Relaxed crystal structures

SrMnO3 (P63/mmc), relaxed in r2SCAN+U:
{"group": "P6_3/mmc", "cell": {"a": 5.426, "c": 13.399}, "sites": [["Sr", "2b", 0, 0, 0.25], ["Sr", "4f", "1/3", "2/3", 0.0884], ["Mn", "2a", 0, 0, 0], ["Mn", "4f", "1/3", "2/3", 0.8435], ["O", "6h", 0.5145, 0.029, 0.25], ["O", "12k", 0.8353, 0.6706, 0.0811]]}

Ca2MnFeO5 (Pnma), relaxed in r2SCAN+U:
{"group": "Pnma", "cell": {"a": 5.283, "b": 15.434, "c": 5.425}, "sites": [["Ca", "8d", 0.4769, 0.1109, 0.0195], ["Mn", "4a", 0, 0, 0], ["Fe", "4c", 0.9466, 0.25, 0.9405], ["O", "8d", 0.2742, 0.9857, 0.2248], ["O", "8d", 0.0289, 0.1425, 0.0682], ["O", "4c", 0.588, 0.25, 0.8853]]}

MnTcO3 (R3c), relaxed in HSE06:
{"group": "R3c", "cell": {"a": 5.267, "c": 13.675}, "sites": [["Mn", "6a", 0, 0, 0.283], ["Tc", "6a", 0, 0, 0.9999], ["O", "18b", 0.0521, 0.3441, 0.0761]]}

SrMnTc2O6 (P42/nmc), relaxed in r2SCAN+U:
{"group": "P4_2/nmc", "origin": 2, "cell": {"a": 7.717, "c": 7.789}, "sites": [["Sr", "4d", 0.25, 0.25, 0.2257], ["Mn", "2a", 0.75, 0.25, 0.75], ["Mn", "2b", 0.75, 0.25, 0.25], ["Tc", "8e", 0, 0, 0], ["O", "8f", 0.0538, 0.9462, 0.25], ["O", "8g", 0.25, 0.0472, 0.9663], ["O", "8g", 0.25, 0.548, 0.5654]]}

BaMnTc2O6 (P42mc), relaxed in r2SCAN+U:
{"group": "P4_2mc", "cell": {"a": 7.832, "c": 7.874}, "sites": [["Ba", "2a", 0, 0, 0.232], ["Ba", "2b", 0.5, 0.5, 0.7651], ["Mn", "2c", 0, 0.5, 0.2844], ["Mn", "2c", 0, 0.5, 0.7501], ["Tc", "8f", 0.2487, 0.2522, 0.0001], ["O", "4d", 0.2212, 0, 0.4691], ["O", "4e", 0.2788, 0.5, 0.5282], ["O", "4d", 0.2992, 0, 0.0549], ["O", "4e", 0.2042, 0.5, 0.939], ["O", "8f", 0.1986, 0.3013, 0.2503]]}

PbMnTc2O6 (P42mc), relaxed in r2SCAN+U:
{"group": "P4_2mc", "cell": {"a": 7.767, "c": 7.794}, "sites": [["Pb", "2a", 0, 0, 0.24], ["Pb", "2b", 0.5, 0.5, 0.7801], ["Mn", "2c", 0, 0.5, 0.2792], ["Mn", "2c", 0, 0.5, 0.7601], ["Tc", "8f", 0.2493, 0.2512, 0.0104], ["O", "4d", 0.2082, 0, 0.4733], ["O", "4e", 0.292, 0.5, 0.5453], ["O", "4d", 0.3014, 0, 0.0698], ["O", "4e", 0.201, 0.5, 0.9468], ["O", "8f", 0.1961, 0.3037, 0.2604]]}

CaMnTc2O6 (Pc), relaxed in r2SCAN+U:
{"group": "Pc", "cell": {"a": 5.441, "b": 5.415, "c": 7.72, "beta": 89.53}, "sites": [["Mn", "2a", 0.57, 0.0006, 0.285], ["Ca", "2a", 0.0368, 0.5013, 0.7666], ["Tc", "2a", 0.0167, -0.0008, 0.006], ["Tc", "2a", 0.5112, 0.5013, 0.508], ["O", "2a", 0.3131, 0.1986, 0.937], ["O", "2a", 0.2044, 0.6909, 0.0373], ["O", "2a", 0.9936, 0.0831, 0.2569], ["O", "2a", 0.8085, 0.7027, 0.4646], ["O", "2a", 0.7013, 0.1947, 0.5643], ["O", "2a", 0.5054, 0.617, 0.7552]]}

SrMnTc2O6 (Pc), relaxed in r2SCAN+U:
{"group": "Pc", "cell": {"a": 5.478, "b": 5.473, "c": 7.826, "beta": 89.67}, "sites": [["Mn", "2a", 0.57, 0.0015, 0.285], ["Sr", "2a", 0.0187, 0.5015, 0.7584], ["Tc", "2a", 0.0206, 0.999, 0.0082], ["Tc", "2a", 0.5127, 0.5017, 0.5094], ["O", "2a", 0.3178, 0.1983, 0.9447], ["O", "2a", 0.2191, 0.7025, 0.0295], ["O", "2a", 0.9953, 0.0564, 0.2599], ["O", "2a", 0.8053, 0.7096, 0.48], ["O", "2a", 0.7076, 0.1993, 0.564], ["O", "2a", 0.5159, 0.6123, 0.7575]]}

CaMnTc2O6 (Pc), relaxed in HSE06:
{"group": "Pc", "cell": {"a": 5.443, "b": 5.391, "c": 7.699, "beta": 89.19}, "sites": [["Mn", "2a", 0.57, 0.0002, 0.285], ["Ca", "2a", 0.038, 0.5009, 0.7676], ["Tc", "2a", 0.0152, -0.0012, 0.0054], ["Tc", "2a", 0.5103, 0.5015, 0.5075], ["O", "2a", 0.311, 0.1993, 0.9382], ["O", "2a", 0.2044, 0.6915, 0.0368], ["O", "2a", 0.9921, 0.0825, 0.2562], ["O", "2a", 0.8053, 0.7051, 0.463], ["O", "2a", 0.7016, 0.1958, 0.5625], ["O", "2a", 0.5048, 0.6156, 0.7549]]}

CaMnTc2O6 (Pmc21), relaxed in r2SCAN+U:
{"group": "Pmc2_1", "cell": {"a": 7.671, "b": 5.329, "c": 5.463}, "sites": [["Ca", "2a", 0, 0.7337, 0.047], ["Mn", "2b", 0.5, 0.7553, 0.9402], ["Tc", "4c", 0.2536, 0.2501, 0.9905], ["O", "2a", 0, 0.8475, 0.462], ["O", "2b", 0.5, 0.6302, 0.5506], ["O", "4c", 0.1991, 0.4479, 0.2885], ["O", "4c", 0.3111, 0.0654, 0.6784]]}
